Relaxed structures from a DFT study of F at the coincidence interface of Mo(110) with β-Si3N4(0001)

They can include metastable forms and reference structures, such as a clean host or a free molecule. Learned potentials proposed many of the starting structures, and made any amorphous part.

A periodic cell (FMo89N64Si48), relaxed in r2SCAN with the first 43 atoms held:
202
Lattice="0 7.7175 0 -13.6428 0 0 -1.589 -1.1952 25.0863" pbc="T T T"
Mo -8.42 0.877 0.298
Mo -11.044 1.123 0.42
Mo -5.679 1.087 0.377
Mo -12.134 3.573 0.398
Mo -6.43 3.648 0.365
Mo -1.152 3.65 0.389
Mo -9.145 3.692 0.401
Mo -12.894 6.326 0.419
Mo -1.97 6.362 0.403
Mo -0.095 1.065 0.539
Mo -3.803 3.901 0.468
Mo -4.747 6.328 0.488
Mo -2.956 1.171 0.599
Mo -10.226 6.048 0.669
Mo -7.429 6.262 0.733
N -11.529 1.501 22.033
N -2.222 1.028 22.066
N -6.637 1.457 22.091
Si -14.833 2.458 22.116
N -9.056 4.964 22.099
N -4.761 5.199 22.065
N -13.46 5.405 22.12
Si -10.848 -0.092 22.189
Si -8.401 1.648 22.213
Si -4.013 3.615 22.18
N -2.261 3.849 22.215
Si -1.586 5.47 22.223
Si -7.99 6.339 22.232
N -9.079 0.025 22.329
N -4.514 -0.034 23.431
Si -12.052 2.371 23.426
N -13.751 2.521 23.428
Si -2.784 0.249 23.51
Si -5.623 1.343 23.496
Si -12.49 5.491 23.542
Si -5.175 6.053 23.508
N -11.491 -0.788 23.635
N -8.998 2.539 23.582
N -4.45 2.666 23.573
N -11.335 4.028 23.596
Si -9.538 4.213 23.588
N -6.906 6.341 23.62
N -2.11 6.243 23.74
Mo -10.147 2.359 2.578
Mo -7.404 2.404 2.604
Mo -13.806 4.977 2.602
Mo -11.975 7.519 2.643
Mo -6.494 -0.104 2.723
Mo -12.899 2.396 2.7
Mo -4.698 2.442 2.679
Mo -1.969 2.449 2.659
Mo -11.073 4.91 2.686
Mo -8.304 4.927 2.747
Mo -5.588 4.97 2.727
Mo -2.88 5.015 2.679
Mo -9.242 7.55 2.684
Mo -1.067 7.54 2.674
Mo -3.807 7.561 2.68
Mo -13.793 1.124 4.892
Mo -11.057 1.107 4.896
Mo -8.337 1.119 4.89
Mo -5.593 1.134 4.897
Mo -2.872 1.129 4.909
Mo -11.977 3.671 4.892
Mo -9.237 3.67 4.896
Mo -6.5 3.683 4.917
Mo -3.771 3.703 4.92
Mo -1.063 3.71 4.909
Mo -12.879 6.256 4.887
Mo -10.154 6.258 4.898
Mo -7.42 6.265 4.923
Mo -4.694 6.264 4.926
Mo -1.961 6.275 4.903
Mo -11.961 -0.168 7.112
Mo -9.23 -0.157 7.117
Mo -1.062 -0.154 7.132
Mo -6.499 -0.143 7.143
Mo -3.772 -0.15 7.145
Mo -12.878 2.413 7.12
Mo -10.141 2.404 7.112
Mo -7.396 2.419 7.13
Mo -4.673 2.424 7.147
Mo -1.961 2.423 7.14
Mo -13.787 4.983 7.146
Mo -11.063 4.974 7.118
Mo -8.323 4.982 7.127
Mo -5.581 4.998 7.155
Mo -2.875 4.988 7.167
Mo -11.054 1.141 9.329
Mo -8.299 1.14 9.34
Mo -13.782 1.165 9.326
Mo -9.227 3.695 9.325
Mo -12.861 6.273 9.327
Mo -7.405 6.271 9.333
Mo -5.572 1.114 9.404
Mo -2.89 1.147 9.395
Mo -11.934 3.668 9.383
Mo -6.472 3.698 9.352
Mo -3.764 3.726 9.44
Mo -1.059 3.727 9.378
Mo -10.146 6.235 9.352
Mo -4.7 6.273 9.386
Mo -1.963 6.298 9.396
Mo -9.164 -0.173 11.401
Mo -12.007 -0.105 11.472
Mo -1.041 -0.141 11.54
Mo -7.401 2.407 11.486
Mo -8.284 4.815 11.549
Mo -13.579 4.995 11.487
Mo -6.455 -0.128 11.594
Mo -3.743 -0.086 11.635
Mo -10.102 2.341 11.595
Mo -1.918 2.307 11.621
Mo -12.923 2.369 11.589
Mo -10.946 5.022 11.587
Mo -2.854 5.103 11.623
Mo -5.637 5.178 11.577
F -4.673 2.569 12.477
N -2.464 0.736 13.071
N -2.396 3.62 13.247
N -11.571 1.392 13.325
N -6.802 1.326 13.435
N -9.17 4.944 13.507
N -4.724 5.071 13.499
Si -1.255 6.191 13.477
Si -10.906 -0.331 13.566
Si -8.542 1.569 13.581
Si -14.325 3.368 13.569
Si -4.057 3.511 13.638
Si -8.05 6.293 13.572
N -9.179 -0.068 13.662
N -13.668 5.001 13.795
N -4.634 -0.036 14.709
Si -2.883 0.257 14.766
Si -5.733 1.351 14.837
Si -12.069 2.203 14.832
N -11.379 3.824 14.845
Si -5.278 6.04 14.844
Si -9.63 4.044 14.9
N -13.813 2.461 14.952
N -8.924 2.452 15.018
N -4.594 2.702 15.024
Si -12.442 5.192 15.018
N -7.033 6.232 14.978
N -2.037 6.454 14.975
N -11.462 6.636 15.022
N -2.35 1.077 16.263
N -11.616 1.382 16.323
Si -1.245 2.444 16.314
N -2.293 3.877 16.258
N -4.795 5.246 16.34
Si -10.874 -0.211 16.42
N -9.115 -0.027 16.402
N -6.645 1.406 16.351
Si -8.402 1.588 16.422
Si -4.056 3.644 16.392
N -9.132 4.879 16.371
N -13.446 5.288 16.444
Si -1.563 5.491 16.362
Si -8.057 6.273 16.405
N -4.578 -0.001 17.731
Si -2.82 0.205 17.732
Si -5.628 1.413 17.777
Si -12.128 2.257 17.752
N -13.901 2.4 17.765
N -4.561 2.822 17.827
N -11.405 3.867 17.793
Si -9.638 4.052 17.817
Si -5.295 6.104 17.779
N -7.059 6.267 17.837
N -2.06 6.328 17.808
N -8.877 2.459 17.851
Si -12.447 5.289 17.861
N -11.381 6.695 17.87
N -2.296 1.024 19.193
N -11.615 1.433 19.204
N -6.608 1.452 19.232
Si -1.237 2.438 19.212
N -2.281 3.863 19.231
N -4.803 5.256 19.223
Si -10.851 -0.158 19.29
N -9.091 0.016 19.319
Si -8.372 1.625 19.295
Si -4.04 3.665 19.263
N -9.11 4.902 19.251
N -13.443 5.34 19.287
Si -1.572 5.478 19.272
Si -8.045 6.309 19.293
Si -2.802 0.189 20.646
Si -12.107 2.317 20.621
N -13.873 2.445 20.635
N -11.364 -0.966 20.747
N -4.564 0 20.674
Si -5.611 1.423 20.666
N -8.867 2.48 20.729
N -4.526 2.809 20.697
N -11.387 3.929 20.712
Si -9.609 4.085 20.706
Si -12.432 5.35 20.708
Si -5.283 6.102 20.669
N -7.042 6.307 20.727
N -2.078 6.303 20.728

A periodic cell (FMo90N64Si48), relaxed in r2SCAN with the first 43 atoms held:
203
Lattice="0 7.7175 0 -13.6428 0 0 -1.589 -1.1952 25.0863" pbc="T T T"
Mo -8.42 0.877 0.298
Mo -11.044 1.123 0.42
Mo -5.679 1.087 0.377
Mo -12.134 3.573 0.398
Mo -6.43 3.648 0.365
Mo -1.152 3.65 0.389
Mo -9.145 3.692 0.401
Mo -12.894 6.326 0.419
Mo -1.97 6.362 0.403
Mo -0.095 1.065 0.539
Mo -3.803 3.901 0.468
Mo -4.747 6.328 0.488
Mo -2.956 1.171 0.599
Mo -10.226 6.048 0.669
Mo -7.429 6.262 0.733
N -11.529 1.501 22.033
N -2.222 1.028 22.066
N -6.637 1.457 22.091
Si -14.833 2.458 22.116
N -9.056 4.964 22.099
N -4.761 5.199 22.065
N -13.46 5.405 22.12
Si -10.848 -0.092 22.189
Si -8.401 1.648 22.213
Si -4.013 3.615 22.18
N -2.261 3.849 22.215
Si -1.586 5.47 22.223
Si -7.99 6.339 22.232
N -9.079 0.025 22.329
N -4.514 -0.034 23.431
Si -12.052 2.371 23.426
N -13.751 2.521 23.428
Si -2.784 0.249 23.51
Si -5.623 1.343 23.496
Si -12.49 5.491 23.542
Si -5.175 6.053 23.508
N -11.491 -0.788 23.635
N -8.998 2.539 23.582
N -4.45 2.666 23.573
N -11.335 4.028 23.596
Si -9.538 4.213 23.588
N -6.906 6.341 23.62
N -2.11 6.243 23.74
Mo -10.147 2.36 2.573
Mo -7.402 2.406 2.596
Mo -13.804 4.981 2.599
Mo -11.975 7.522 2.638
Mo -6.493 -0.098 2.711
Mo -12.895 2.398 2.694
Mo -4.693 2.445 2.667
Mo -1.964 2.451 2.651
Mo -11.072 4.915 2.683
Mo -8.305 4.93 2.741
Mo -5.587 4.972 2.719
Mo -2.874 5.017 2.669
Mo -1.063 7.542 2.667
Mo -9.241 7.551 2.68
Mo -3.801 7.56 2.676
Mo -13.79 1.129 4.878
Mo -11.059 1.113 4.889
Mo -8.34 1.119 4.878
Mo -5.591 1.131 4.881
Mo -2.864 1.13 4.897
Mo -11.978 3.678 4.887
Mo -9.239 3.672 4.881
Mo -6.497 3.687 4.894
Mo -3.763 3.704 4.897
Mo -1.052 3.711 4.893
Mo -12.876 6.262 4.882
Mo -10.161 6.262 4.887
Mo -7.417 6.264 4.913
Mo -4.687 6.266 4.902
Mo -1.956 6.276 4.9
Mo -9.225 -0.155 7.094
Mo -6.483 -0.161 7.114
Mo -3.758 -0.152 7.126
Mo -11.966 -0.147 7.107
Mo -1.041 -0.146 7.123
Mo -12.875 2.43 7.109
Mo -10.141 2.415 7.094
Mo -7.398 2.429 7.104
Mo -4.668 2.423 7.108
Mo -1.957 2.427 7.122
Mo -13.786 4.998 7.131
Mo -11.054 4.986 7.114
Mo -8.324 4.994 7.092
Mo -5.566 4.993 7.127
Mo -2.856 5.005 7.139
Mo -8.265 1.131 9.263
Mo -5.593 1.072 9.302
Mo -11.061 1.157 9.316
Mo -11.961 3.71 9.344
Mo -9.235 3.692 9.341
Mo -6.499 3.72 9.274
Mo -12.855 6.29 9.333
Mo -10.133 6.287 9.332
Mo -7.387 6.254 9.327
Mo -2.868 1.114 9.352
Mo -13.807 1.183 9.353
Mo -3.753 3.723 9.37
Mo -1.056 3.727 9.364
Mo -4.692 6.264 9.409
Mo -1.975 6.302 9.396
Mo -4.72 2.447 11.345
Mo -9.142 -0.082 11.37
Mo -9.999 2.392 11.412
Mo -13.671 5.038 11.429
Mo -12.006 -0.084 11.52
Mo -1.038 -0.139 11.544
Mo -7.346 2.446 11.503
Mo -8.223 4.885 11.528
Mo -6.46 -0.054 11.609
Mo -12.946 2.366 11.595
Mo -5.627 5.036 11.646
Mo -10.863 5.321 11.642
Mo -3.764 -0.044 11.732
Mo -2.034 2.316 11.713
Mo -2.831 5.018 11.654
F -11.34 3.483 12.572
N -2.352 0.696 13.132
N -6.789 1.323 13.444
N -2.374 3.668 13.364
N -11.761 1.141 13.488
Si -4.117 3.519 13.499
N -9.23 4.994 13.493
N -4.677 5.185 13.504
Si -1.289 6.111 13.475
N -9.181 -0.046 13.642
Si -8.53 1.586 13.564
Si -14.329 3.351 13.62
Si -8.048 6.31 13.571
Si -10.906 -0.399 13.651
N -13.622 4.971 13.779
N -4.601 0.006 14.716
Si -2.839 0.249 14.801
Si -5.707 1.391 14.832
Si -12.097 2.111 14.897
Si -9.659 4.048 14.909
Si -5.267 6.092 14.86
N -13.826 2.456 15
N -8.922 2.462 14.997
N -4.628 2.766 14.971
N -11.39 3.746 14.979
N -7.03 6.242 14.977
N -2.008 6.438 14.994
Si -12.436 5.126 15.064
N -11.412 6.535 15.098
N -2.348 1.076 16.29
N -6.64 1.413 16.339
Si -1.255 2.451 16.349
N -2.298 3.878 16.292
N -4.787 5.276 16.34
N -9.11 -0.033 16.404
N -11.632 1.321 16.384
Si -8.401 1.588 16.408
Si -4.063 3.666 16.355
N -9.121 4.871 16.376
Si -1.561 5.48 16.389
Si -8.053 6.268 16.407
Si -10.866 -0.255 16.463
N -13.452 5.263 16.474
N -4.581 0.008 17.741
Si -2.825 0.206 17.751
Si -5.629 1.426 17.77
Si -12.127 2.237 17.781
N -13.9 2.398 17.791
N -8.878 2.45 17.844
N -4.568 2.838 17.803
N -11.402 3.847 17.833
Si -9.637 4.044 17.821
Si -5.294 6.113 17.785
N -7.057 6.267 17.84
N -2.062 6.331 17.825
Si -12.446 5.264 17.886
N -11.368 6.659 17.911
N -2.301 1.028 19.206
N -11.616 1.417 19.229
N -6.608 1.456 19.228
Si -1.24 2.44 19.227
N -2.284 3.862 19.243
N -4.802 5.26 19.224
Si -10.847 -0.17 19.31
N -9.089 0.011 19.326
Si -8.372 1.621 19.291
Si -4.043 3.666 19.251
N -9.102 4.894 19.254
N -13.447 5.332 19.304
Si -1.575 5.475 19.284
Si -8.043 6.304 19.295
Si -12.107 2.316 20.628
N -13.872 2.446 20.644
N -4.567 0.001 20.679
Si -2.807 0.189 20.652
Si -5.612 1.425 20.662
N -8.867 2.477 20.728
N -4.528 2.811 20.692
N -11.385 3.926 20.724
Si -9.608 4.082 20.707
Si -12.43 5.344 20.716
Si -5.283 6.102 20.669
N -7.041 6.306 20.73
N -2.082 6.304 20.736
N -11.36 -0.976 20.763

A slab (FMo90N64Si48), relaxed in r2SCAN with the first 43 atoms held:
203
Lattice="0 7.7175 0 -13.6428 0 0 0 0 36.51" pbc="T T F"
N -2.222 1.028 15.489
N -11.529 1.501 15.456
N -6.637 1.457 15.515
Si -1.19 2.458 15.539
N -9.056 4.964 15.523
N -4.761 5.199 15.489
N -13.46 5.405 15.544
Si -8.401 1.648 15.637
Si -4.013 3.615 15.604
N -2.261 3.849 15.639
Si -1.586 5.47 15.646
Si -10.848 7.625 15.613
Si -7.99 6.339 15.655
N -9.079 0.025 15.752
Si -12.052 2.371 16.849
Si -2.784 0.249 16.934
Si -5.623 1.343 16.92
N -0.108 2.521 16.851
Si -5.175 6.053 16.932
N -4.514 7.683 16.855
N -8.998 2.539 17.006
N -4.45 2.666 16.996
N -11.335 4.028 17.02
Si -9.538 4.213 17.011
Si -12.49 5.491 16.966
N -6.906 6.341 17.044
N -11.491 6.929 17.059
N -2.11 6.243 17.164
Mo -10.009 7.399 18.808
Mo -0.08 2.378 18.908
Mo -10.734 2.497 18.911
Mo -8.019 2.453 18.875
Mo -2.741 2.455 18.899
Mo -0.84 5.131 18.929
Mo -3.559 5.167 18.913
Mo -12.633 7.645 18.93
Mo -7.268 7.608 18.887
Mo -5.392 2.706 18.978
Mo -6.336 5.132 18.998
Mo -1.684 7.586 19.049
Mo -4.545 7.692 19.109
Mo -11.815 4.852 19.179
Mo -9.018 5.067 19.243
F -11.403 6.717 5.661
N -2.406 3.749 6.511
N -9.132 0.019 6.733
N -1.878 0.231 6.819
N -11.567 1.424 6.924
N -6.685 1.456 6.936
N -9.09 4.907 6.927
N -4.87 5.211 6.919
Si -10.945 7.631 6.866
Si -3.937 3.899 7.09
N -0.096 5.204 7.137
Si -8.302 6.285 7.143
Si -8.276 1.443 7.16
Si -0.966 3.699 7.233
Si -1.331 6.437 7.178
N -4.602 0.026 8.24
Si -5.641 1.45 8.239
Si -12.064 2.277 8.234
Si -5.32 6.114 8.241
Si -2.854 0.125 8.269
N -0.21 2.626 8.323
N -4.488 2.806 8.335
N -11.394 3.906 8.275
Si -9.626 4.076 8.264
N -11.415 6.715 8.336
N -8.947 2.438 8.39
Si -12.423 5.294 8.367
N -7.093 6.367 8.374
N -2.233 6.222 8.602
N -2.283 1.006 9.726
Si -1.243 2.404 9.736
N -9.12 0.018 9.79
N -11.665 1.44 9.767
N -6.604 1.491 9.789
Si -8.369 1.631 9.831
Si -4.072 3.68 9.788
N -2.282 3.822 9.775
N -9.115 4.882 9.8
N -4.861 5.258 9.777
Si -8.077 6.303 9.83
Si -10.904 7.576 9.768
N -13.425 5.345 9.851
Si -1.559 5.419 9.909
N -4.568 0.004 11.21
Si -2.806 0.183 11.181
Si -5.612 1.429 11.199
Si -12.128 2.287 11.182
N -0.253 2.416 11.198
N -4.542 2.831 11.242
Si -9.635 4.071 11.228
Si -5.304 6.116 11.2
N -8.876 2.476 11.273
N -11.398 3.893 11.253
Si -12.427 5.322 11.257
N -7.07 6.307 11.267
N -2.061 6.303 11.322
N -11.371 6.734 11.254
N -2.284 1.023 12.64
N -11.611 1.45 12.639
Si -1.234 2.441 12.635
N -6.602 1.464 12.665
Si -8.365 1.637 12.705
Si -4.035 3.671 12.676
N -2.274 3.861 12.707
N -9.106 4.912 12.683
N -4.816 5.254 12.657
N -13.425 5.35 12.713
Si -1.555 5.469 12.741
Si -8.05 6.325 12.712
Si -10.85 7.577 12.684
N -9.091 0.031 12.751
Si -12.104 2.325 14.039
N -4.564 0 14.126
Si -2.804 0.188 14.067
Si -5.606 1.427 14.079
N -0.226 2.45 14.073
N -4.522 2.81 14.129
Si -9.606 4.086 14.117
Si -12.418 5.356 14.119
Si -5.288 6.105 14.084
N -8.862 2.483 14.161
N -11.381 3.932 14.165
N -7.045 6.315 14.163
N -2.077 6.305 14.188
N -11.357 6.761 14.168
Mo -11.739 1.159 21.085
Mo -9.002 1.203 21.112
Mo -1.756 3.778 21.105
Mo -13.566 6.321 21.148
Mo -6.293 1.243 21.184
Mo -3.56 1.247 21.163
Mo -0.845 1.196 21.211
Mo -12.666 3.713 21.196
Mo -7.186 3.772 21.234
Mo -4.471 3.815 21.184
Mo -10.84 6.348 21.192
Mo -2.658 6.341 21.178
Mo -8.091 6.415 21.23
Mo -5.401 6.363 21.188
Mo -9.899 3.727 21.251
Mo -13.568 2.47 23.395
Mo -10.835 2.473 23.405
Mo -8.102 2.485 23.422
Mo -5.367 2.497 23.408
Mo -2.651 2.503 23.403
Mo -11.753 5.059 23.409
Mo -9.024 5.069 23.431
Mo -6.294 5.064 23.419
Mo -3.56 5.072 23.401
Mo -0.831 5.057 23.395
Mo -12.65 7.624 23.407
Mo -9.939 7.641 23.399
Mo -7.2 7.647 23.4
Mo -4.468 7.645 23.413
Mo -1.742 7.637 23.392
Mo -11.747 1.204 25.629
Mo -9.016 1.208 25.643
Mo -6.286 1.213 25.641
Mo -3.555 1.211 25.63
Mo -0.829 1.209 25.624
Mo -12.654 3.777 25.632
Mo -9.927 3.778 25.634
Mo -7.195 3.782 25.643
Mo -4.466 3.785 25.641
Mo -1.737 3.78 25.627
Mo -13.566 6.352 25.63
Mo -10.836 6.354 25.644
Mo -8.108 6.358 25.645
Mo -5.375 6.362 25.639
Mo -2.646 6.354 25.633
Mo -13.563 2.495 27.871
Mo -10.835 2.498 27.88
Mo -8.108 2.497 27.88
Mo -5.373 2.496 27.879
Mo -2.645 2.495 27.873
Mo -11.746 5.067 27.874
Mo -9.014 5.072 27.883
Mo -6.285 5.068 27.88
Mo -3.556 5.068 27.875
Mo -0.828 5.068 27.875
Mo -12.655 7.642 27.875
Mo -9.928 7.641 27.878
Mo -7.196 7.644 27.882
Mo -4.467 7.64 27.878
Mo -1.74 7.641 27.875
Mo -11.747 1.212 30.004
Mo -9.017 1.213 30.006
Mo -6.285 1.21 30.003
Mo -3.553 1.213 30.005
Mo -0.828 1.213 30.004
Mo -12.652 3.785 30.005
Mo -9.928 3.783 30.005
Mo -7.193 3.785 30.005
Mo -4.461 3.785 30.003
Mo -1.733 3.785 30
Mo -13.563 6.356 30.003
Mo -10.835 6.359 30.007
Mo -8.108 6.355 30.005
Mo -5.374 6.357 30.004
Mo -2.646 6.358 30.001

A slab (FMo90N64Si48), relaxed in r2SCAN with the first 43 atoms held:
203
Lattice="0 7.7175 0 -13.6428 0 0 0 0 36.51" pbc="T T F"
N -2.222 1.028 15.489
N -11.529 1.501 15.456
N -6.637 1.457 15.515
Si -1.19 2.458 15.539
N -9.056 4.964 15.523
N -4.761 5.199 15.489
N -13.46 5.405 15.544
Si -8.401 1.648 15.637
Si -4.013 3.615 15.604
N -2.261 3.849 15.639
Si -1.586 5.47 15.646
Si -10.848 7.625 15.613
Si -7.99 6.339 15.655
N -9.079 0.025 15.752
Si -12.052 2.371 16.849
Si -2.784 0.249 16.934
Si -5.623 1.343 16.92
N -0.108 2.521 16.851
Si -5.175 6.053 16.932
N -4.514 7.683 16.855
N -8.998 2.539 17.006
N -4.45 2.666 16.996
N -11.335 4.028 17.02
Si -9.538 4.213 17.011
Si -12.49 5.491 16.966
N -6.906 6.341 17.044
N -11.491 6.929 17.059
N -2.11 6.243 17.164
Mo -10.009 7.399 18.808
Mo -0.08 2.378 18.908
Mo -10.734 2.497 18.911
Mo -8.019 2.453 18.875
Mo -2.741 2.455 18.899
Mo -0.84 5.131 18.929
Mo -3.559 5.167 18.913
Mo -12.633 7.645 18.93
Mo -7.268 7.608 18.887
Mo -5.392 2.706 18.978
Mo -6.336 5.132 18.998
Mo -1.684 7.586 19.049
Mo -4.545 7.692 19.109
Mo -11.815 4.852 19.179
Mo -9.018 5.067 19.243
F -0.216 2.882 5.595
N -9.097 0.022 6.721
N -2.322 4.252 6.668
N -2.033 7.591 6.737
N -11.508 1.451 6.917
N -6.648 1.469 6.91
Si -0.729 3.588 6.9
N -9.16 4.937 6.919
N -4.943 5.275 6.891
Si -10.796 0.043 7.144
Si -8.229 1.484 7.149
Si -3.941 4.038 7.117
N -0.06 5.199 7.12
Si -1.662 5.955 7.072
Si -8.285 6.257 7.154
Si -5.601 1.477 8.224
Si -12.124 2.275 8.242
Si -5.346 6.136 8.249
N -4.615 0.035 8.265
Si -2.857 0.039 8.251
N -0.244 2.594 8.269
N -4.416 2.833 8.287
N -11.422 3.896 8.28
Si -9.664 4.077 8.268
Si -12.484 5.286 8.348
N -8.934 2.451 8.374
N -7.115 6.374 8.39
N -11.382 6.691 8.363
N -2.271 6.182 8.673
N -2.276 0.989 9.684
Si -1.249 2.408 9.69
N -9.127 0.032 9.786
N -11.682 1.426 9.764
N -6.589 1.521 9.767
Si -8.354 1.648 9.826
Si -4.045 3.683 9.791
N -2.282 3.816 9.827
N -9.132 4.884 9.797
N -4.879 5.248 9.77
Si -8.091 6.304 9.844
Si -10.903 7.573 9.827
N -13.419 5.351 9.862
Si -1.544 5.4 9.946
N -4.566 0.001 11.203
Si -2.796 0.182 11.161
Si -5.605 1.428 11.192
Si -12.144 2.283 11.185
N -0.259 2.414 11.178
N -4.54 2.828 11.234
Si -9.64 4.069 11.233
Si -5.303 6.114 11.199
N -8.871 2.479 11.267
N -11.399 3.883 11.255
Si -12.429 5.309 11.267
N -7.076 6.311 11.266
N -2.051 6.306 11.342
N -11.368 6.722 11.277
N -2.287 1.027 12.627
N -11.614 1.446 12.638
Si -1.236 2.442 12.623
N -9.091 0.032 12.747
N -6.601 1.462 12.656
Si -8.361 1.637 12.704
Si -4.033 3.668 12.674
N -2.273 3.863 12.718
N -9.108 4.912 12.682
N -13.423 5.343 12.719
N -4.819 5.251 12.653
Si -8.05 6.324 12.717
Si -10.85 7.578 12.703
Si -1.556 5.47 12.755
Si -12.108 2.324 14.041
N -4.564 0 14.12
Si -2.803 0.193 14.062
Si -5.607 1.425 14.078
N -0.227 2.448 14.066
N -4.525 2.81 14.126
Si -9.606 4.085 14.121
Si -12.418 5.351 14.126
Si -5.285 6.104 14.084
N -8.861 2.483 14.157
N -11.38 3.929 14.164
N -7.044 6.315 14.161
N -2.077 6.31 14.193
N -11.356 6.757 14.173
Mo -11.741 1.156 21.085
Mo -9.005 1.199 21.112
Mo -1.759 3.775 21.105
Mo -13.569 6.317 21.148
Mo -6.296 1.24 21.183
Mo -3.562 1.244 21.163
Mo -0.847 1.193 21.21
Mo -12.669 3.709 21.195
Mo -7.189 3.769 21.234
Mo -4.475 3.812 21.184
Mo -10.842 6.345 21.192
Mo -2.661 6.337 21.178
Mo -8.094 6.412 21.231
Mo -5.404 6.359 21.187
Mo -9.902 3.723 21.251
Mo -13.573 2.463 23.394
Mo -10.84 2.467 23.405
Mo -8.107 2.478 23.422
Mo -5.373 2.491 23.408
Mo -2.657 2.497 23.403
Mo -0.836 5.05 23.394
Mo -11.759 5.053 23.409
Mo -9.029 5.062 23.431
Mo -6.299 5.057 23.419
Mo -3.565 5.065 23.401
Mo -12.655 7.617 23.407
Mo -9.944 7.634 23.399
Mo -7.205 7.64 23.4
Mo -4.473 7.638 23.413
Mo -1.748 7.63 23.392
Mo -11.755 1.194 25.629
Mo -9.024 1.198 25.643
Mo -6.294 1.203 25.641
Mo -3.562 1.201 25.63
Mo -0.837 1.199 25.624
Mo -12.662 3.767 25.632
Mo -9.935 3.768 25.634
Mo -7.202 3.772 25.643
Mo -4.474 3.775 25.641
Mo -1.745 3.77 25.627
Mo -13.574 6.342 25.63
Mo -10.844 6.344 25.644
Mo -8.116 6.348 25.645
Mo -2.654 6.344 25.633
Mo -5.383 6.352 25.639
Mo -13.572 2.483 27.871
Mo -10.845 2.486 27.879
Mo -8.117 2.485 27.88
Mo -5.382 2.484 27.879
Mo -2.654 2.483 27.873
Mo -11.755 5.056 27.874
Mo -9.024 5.06 27.883
Mo -6.294 5.057 27.88
Mo -3.565 5.056 27.875
Mo -0.837 5.056 27.875
Mo -12.664 7.63 27.875
Mo -9.938 7.63 27.878
Mo -7.205 7.632 27.881
Mo -4.476 7.628 27.878
Mo -1.749 7.629 27.875
Mo -11.758 1.199 30.004
Mo -9.027 1.2 30.006
Mo -6.295 1.197 30.004
Mo -3.563 1.2 30.006
Mo -0.838 1.2 30.004
Mo -12.662 3.772 30.005
Mo -9.938 3.77 30.005
Mo -7.203 3.772 30.005
Mo -4.471 3.771 30.003
Mo -1.743 3.772 30
Mo -13.573 6.342 30.003
Mo -10.845 6.346 30.007
Mo -8.118 6.342 30.005
Mo -5.385 6.344 30.004
Mo -2.656 6.345 30.002
